Computed properties of PdNSe2F6 (Cmmm)

PdNSe2F6 was built from PtNO2F6 (C2/m; itself a constructed crystal) by replacing Pt by Pd, then replacing O by Se.

The geometry is from r2SCAN+D3(BJ) (VASP, 520 eV cutoff) under symmetry constraints. Single-point runs followed with the hybrid HSE06+D3(BJ) (VASP). Values from rev-vdW-DF2 (VASP) follow a separate relaxation.

Computing times, on virtual CPUs of a shared Intel Xeon server
Method | k-points | One run
r2SCAN+D3(BJ) (VASP) | 7×7×6 | not given
r2SCAN+D3(BJ) (GPAW) | 7×7×6 | 8.9 min on 8 CPUs
rev-vdW-DF2 (VASP) | 7×7×6 | not given
HSE06+D3(BJ) (VASP) | 6×6×6 | not given
One run is the wall time to compute the 10-atom cell from scratch, at fixed geometry with those k-points, plus any analysis of its bands, orbitals and charges, which differs between methods. HSE06+D3(BJ) (VASP) takes its exact exchange from every second k-point along each axis.

A machine-learned potential finds that this structure, once disturbed, distorts and gains at least 34 meV per atom. HSE06+D3(BJ) tends to make a metal's bands too wide and its moments too large, so a GGA is often nearer to measurement. The density of states is a broadened average over interpolated bands, and can be 20% or more from the value at the Fermi level itself. A review of the runs doubts the density of states from HSE06+D3(BJ) (VASP), as the k-mesh, or the interpolation on it, may be too coarse.

data_PdNSe2F6
_symmetry_space_group_name_H-M 'Cmmm'
_symmetry_Int_Tables_number 65
_cell_length_a 7.532
_cell_length_b 7.69
_cell_length_c 5.34
_cell_angle_alpha 90
_cell_angle_beta 90
_cell_angle_gamma 90
loop_
_atom_site_label
_atom_site_fract_x
_atom_site_fract_y
_atom_site_fract_z
N1 0 0.5 0.5
Se1 0.2815 0 0.5
F1 0.2559 0 0
F2 0 0.1707 0.2586
Pd1 0 0 0

Property | Method and value
Formation energy (eV/atom) | r2SCAN+D3(BJ) gives −0.891, rev-vdW-DF2 gives −0.862
Volume per atom (Å³) | r2SCAN+D3(BJ) gives 15.47, rev-vdW-DF2 gives 15.80
Density of states at E_F (states/eV per atom) | r2SCAN+D3(BJ) gives 0.14, HSE06+D3(BJ) gives 0.06, rev-vdW-DF2 gives 0.18

It has no band gap in r2SCAN+D3(BJ), and the states at the Fermi level are mainly Se p and F p. It has none in HSE06+D3(BJ) either.